Relaxed structures from a DFT study of gaseous MoCp(OMe)2; name: (cyclopentadienyl)dimethoxomolybdenum

They can include metastable forms and fragments. An ion may have rearranged or come apart. Learned potentials proposed many of the starting structures.

The neutral form of MoCp(OMe)2 (7 C, 11 H, 1 Mo and 2 O atoms, doublet), relaxed in ωB97X-D3(BJ):
21
pbc="F F F"
Mo -0.102 0.481 0.137
C 0.029 -1.643 -0.65
C 1.342 -1.069 -0.661
C 1.365 0.024 -1.571
C 0.06 0.151 -2.136
C -0.737 -0.891 -1.589
H -0.286 -2.534 -0.11
H 2.176 -1.401 -0.042
H 2.216 0.67 -1.786
H -0.251 0.887 -2.875
H -1.8 -1.035 -1.788
C -3.136 0.224 0.638
O -1.902 0.876 0.53
H -3.01 -0.854 0.851
H -3.723 0.67 1.459
H -3.72 0.333 -0.296
C 2.338 1.013 1.993
O 1.072 1.183 1.424
H 2.495 -0.031 2.32
H 3.134 1.279 1.273
H 2.441 1.668 2.876

The cation of MoCp(OMe)2 (7 C, 11 H, 1 Mo and 2 O atoms, charge +1, singlet), relaxed in ωB97X-D3(BJ):
21
pbc="F F F"
Mo -0.161 0.185 0.361
C 0.127 -1.742 -0.819
C 1.418 -1.138 -0.748
C 1.372 0.109 -1.406
C 0.05 0.314 -1.905
C -0.702 -0.852 -1.569
H -0.146 -2.723 -0.433
H 2.277 -1.553 -0.217
H 2.188 0.83 -1.475
H -0.291 1.17 -2.486
H -1.753 -1.018 -1.808
C -3.313 0.224 0.605
O -1.901 0.342 0.756
H -3.61 -0.804 0.855
H -3.793 0.932 1.294
H -3.589 0.464 -0.432
C 2.434 1.063 1.902
O 1.097 0.807 1.483
H 2.606 0.536 2.851
H 3.141 0.708 1.137
H 2.548 2.146 2.052

The anion of MoCp(OMe)2 (7 C, 11 H, 1 Mo and 2 O atoms, charge -1, triplet), relaxed in ωB97X-D3(BJ):
21
pbc="F F F"
Mo -0.037 -0.171 -0.262
C 2.054 -0.928 0.058
C 1.483 -1.799 -0.933
C 0.364 -2.454 -0.375
C 0.194 -2.008 0.985
C 1.291 -1.111 1.268
H 2.977 -0.359 -0.052
H 1.812 -1.874 -1.971
H -0.317 -3.117 -0.911
H -0.52 -2.414 1.702
H 1.484 -0.623 2.224
C -1.967 1.382 -2.122
O -1.173 0.277 -1.854
H -1.949 2.125 -1.299
H -1.638 1.903 -3.051
H -3.03 1.089 -2.285
C -0.195 2.019 1.798
O -0.611 1.575 0.554
H 0.911 2.126 1.874
H -0.628 3.019 2.028
H -0.504 1.34 2.626
